Relaxed structures from a DFT study of the aqueous equilibrium [FeF4(H2O)2]⁻ + F⁻ ⇌ [FeF5(H2O)]²⁻ + H2O

They can include metastable forms and fragments. Learned potentials proposed many of the starting structures.

A dissolved species (5 F and 1 Fe atoms, charge -2, sextet), relaxed in B3LYP-D4 in a continuum of water:
6
pbc="F F F"
Fe 0 0 -0.001
F -0.905 -1.714 -0.024
F -0.862 0.475 -1.623
F 0.908 1.713 0.017
F 1.676 -0.886 -0.028
F -0.818 0.412 1.659

A dissolved species (5 F, 1 Fe, 2 H and 1 O atoms, charge -2, sextet), relaxed in B3LYP-D4 in a continuum of water:
9
pbc="F F F"
Fe -0.344 0.571 -0.267
F -0.61 0.745 1.657
F -1.54 1.973 -0.796
F -1.71 -0.817 -0.308
F 0.215 0.045 -2.05
F 1.209 1.732 -0.131
O 1.077 -1.112 0.429
H 0.92 -1.167 1.386
H 0.782 -1.969 0.081

A dissolved species (5 F, 1 Fe, 2 H and 1 O atoms, charge -2, sextet), relaxed in B3LYP-D4 in a continuum of water:
9
pbc="F F F"
Fe -0.619 -0.03 -0.362
F 0.724 -0.268 -1.755
F -1.696 0.259 1.229
F -0.32 -1.87 0.211
F -2.111 -0.392 -1.509
F -0.561 1.887 -0.66
O 1.194 0.335 1.028
H 1.437 -0.561 1.313
H 1.953 0.639 0.505

A dissolved species (5 F, 1 Fe, 2 H and 1 O atoms, charge -2, sextet), relaxed in B3LYP-D4 in a continuum of water:
9
pbc="F F F"
Fe -0.058 -0.622 0.346
F 0.889 -1.08 -1.295
F 1.573 0.186 1.047
F -1.735 -1.029 -0.536
F -1.045 0.164 1.827
F 0.185 -2.335 1.169
O -0.252 1.459 -0.64
H 0.552 1.904 -0.323
H -0.109 1.352 -1.594

A dissolved species with 12 outer waters (5 F, 1 Fe, 26 H and 13 O atoms, charge -2, sextet), relaxed in B3LYP-D4 in a continuum of water:
45
pbc="F F F"
Fe -0.014 0.251 -0.274
F 0.922 -0.047 -1.978
F -0.9 0.454 1.459
F 0.099 -1.684 0.057
F -1.729 0.104 -1.195
F 0.058 2.165 -0.528
O 1.818 0.473 0.77
H 2.173 -0.296 1.288
H 2.59 0.852 0.275
O 2.476 -2.901 -0.269
H 1.564 -2.531 -0.22
H 2.94 -2.275 -0.872
O -2.083 -3.052 0.827
H -2.585 -2.358 1.307
H -1.238 -2.6 0.601
O 3.879 1.534 -0.648
H 3.336 2.23 -1.111
H 4.554 2.009 -0.141
O 3.451 -0.923 -2
H 2.509 -0.646 -2.075
H 3.848 -0.164 -1.529
O 2.139 3.217 -1.836
H 1.36 2.906 -1.314
H 2.004 2.78 -2.707
O -2.731 -2.373 -1.859
H -2.354 -1.476 -1.75
H -2.621 -2.754 -0.962
O 2.859 -1.643 2.112
H 3.794 -1.494 2.319
H 2.857 -2.214 1.3
O 1.467 1.59 -4.013
H 2.217 1.19 -4.478
H 1.23 0.94 -3.31
O -3.948 1.108 3.956
H -4.811 1.471 3.709
H -3.774 0.394 3.292
O -4.236 0.396 -0.298
H -3.326 0.339 -0.674
H -4.765 -0.204 -0.845
O -1.78 2.61 2.863
H -2.557 2.19 3.291
H -1.403 1.888 2.316
O -3.224 -0.729 2.024
H -3.732 -0.4 1.245
H -2.334 -0.328 1.876

A dissolved species with 12 outer waters (5 F, 1 Fe, 26 H and 13 O atoms, charge -2, sextet), relaxed in B3LYP-D4 in a continuum of water:
45
pbc="F F F"
Fe -0.996 -1.43 -0.319
F 0.567 -1.646 -1.45
F -2.412 -1.177 0.978
F -0.794 -3.295 0.294
F -2.22 -1.896 -1.723
F -1.037 0.484 -0.774
O 0.379 -0.895 1.289
H 0.432 -1.635 1.94
H 1.31 -0.688 0.998
O -2.301 2.099 0.988
H -1.945 1.528 0.27
H -1.714 1.867 1.745
O -1.316 4.617 0.618
H -1.763 5.198 1.252
H -1.756 3.733 0.724
O -1.836 -0.859 -4.189
H -2.02 -1.238 -3.301
H -0.864 -0.737 -4.184
O 1.291 1.79 -0.828
H 1.552 1.919 -1.772
H 0.425 1.317 -0.85
O 2.784 -0.071 0.433
H 3.271 0.358 1.153
H 2.339 0.669 -0.059
O -2.119 -1.326 3.593
H -1.68 -0.505 3.862
H -2.261 -1.22 2.618
O 1.106 3.424 1.396
H 1.252 2.906 0.571
H 0.313 3.966 1.185
O 1.401 -4.682 -0.378
H 0.594 -4.167 -0.144
H 1.379 -5.451 0.21
O 1.963 1.923 -3.496
H 2.924 1.91 -3.617
H 1.668 0.994 -3.675
O -0.272 1.408 2.785
H 0.286 2.11 2.374
H -0.038 0.591 2.293
O -0.049 -3.091 2.898
H -0.787 -2.572 3.291
H -0.4 -3.377 2.026
O 0.973 -0.606 -3.805
H 0.868 -1.015 -2.904
H 1.507 -1.233 -4.315

A dissolved species with 12 outer waters (5 F, 1 Fe, 24 H and 12 O atoms, charge -2, sextet), relaxed in B3LYP-D4 in a continuum of water:
42
pbc="F F F"
Fe 0.787 0.12 -1.308
F 0.82 -1.552 -2.278
F 0.166 1.136 -2.842
F 0.833 1.713 -0.165
F 2.654 0.431 -1.731
F -1.045 -0.259 -0.726
O 1.432 -1.001 0.471
H 2.416 -0.904 0.562
H 1.265 -1.966 0.291
O 0.739 -3.466 -0.405
H -0.206 -3.344 -0.137
H 0.788 -2.967 -1.252
O -1.831 -2.683 0.194
H -1.918 -2.534 1.167
H -1.602 -1.797 -0.165
O -0.39 2.121 2.18
H 0.092 2.062 1.323
H -0.186 1.257 2.6
O 3.096 3.091 0.247
H 2.273 2.575 0.084
H 2.855 3.717 0.945
O 0.245 -0.506 2.919
H 0.707 -0.695 2.066
H 0.905 -0.667 3.611
O -4.09 -0.287 2.402
H -4.36 0.264 3.152
H -3.59 0.326 1.799
O 4.077 -0.42 0.312
H 4.633 -1.173 0.062
H 3.736 -0.053 -0.541
O -2.643 1.312 0.754
H -2.122 0.733 0.152
H -1.946 1.693 1.339
O -2.051 -2.093 2.894
H -2.791 -1.445 2.809
H -1.241 -1.541 2.972
O 1.702 1.254 -5.051
H 1.101 1.493 -5.772
H 1.128 1.214 -4.253
O -2.456 1.476 -3.352
H -1.497 1.354 -3.172
H -2.486 2.011 -4.159

A dissolved species with 12 outer waters (5 F, 1 Fe, 24 H and 12 O atoms, charge -2, sextet), relaxed in B3LYP-D4 in a continuum of water:
42
pbc="F F F"
Fe 0.061 -1.851 -0.565
F -1.255 -3.07 -1.361
F 0.902 -1.732 -2.251
F 1.248 -0.454 0.099
F 0.747 -3.153 0.588
F -1.4 -0.844 0.083
O -0.543 1.789 3.005
H -1.12 0.992 2.902
H 0.373 1.481 2.792
O -0.59 3.409 0.734
H -0.401 2.794 -0.01
H -0.681 2.829 1.525
O -0.704 2.918 5.502
H -0.642 3.872 5.352
H -0.64 2.519 4.599
O -2.906 -1.47 -2.791
H -3.185 -1.946 -3.588
H -2.364 -2.118 -2.285
O 0.333 1.708 -1.289
H 0.69 0.964 -0.755
H -0.133 1.266 -2.038
O 2 1.104 2.188
H 2.177 1.981 1.772
H 1.77 0.512 1.439
O 2.686 3.057 -1.649
H 1.815 2.586 -1.653
H 2.564 3.819 -2.235
O -0.708 0.191 -3.373
H -0.038 -0.49 -3.155
H -1.556 -0.281 -3.209
O -0.366 -5.17 -2.735
H -1.061 -5.845 -2.722
H -0.754 -4.394 -2.263
O 2.216 3.655 1.058
H 2.497 3.519 0.125
H 1.236 3.717 0.991
O 1.514 -5.509 -0.652
H 1.289 -4.699 -0.152
H 0.893 -5.486 -1.412
O -2.165 -0.391 2.59
H -1.891 -0.619 1.671
H -1.91 -1.157 3.126
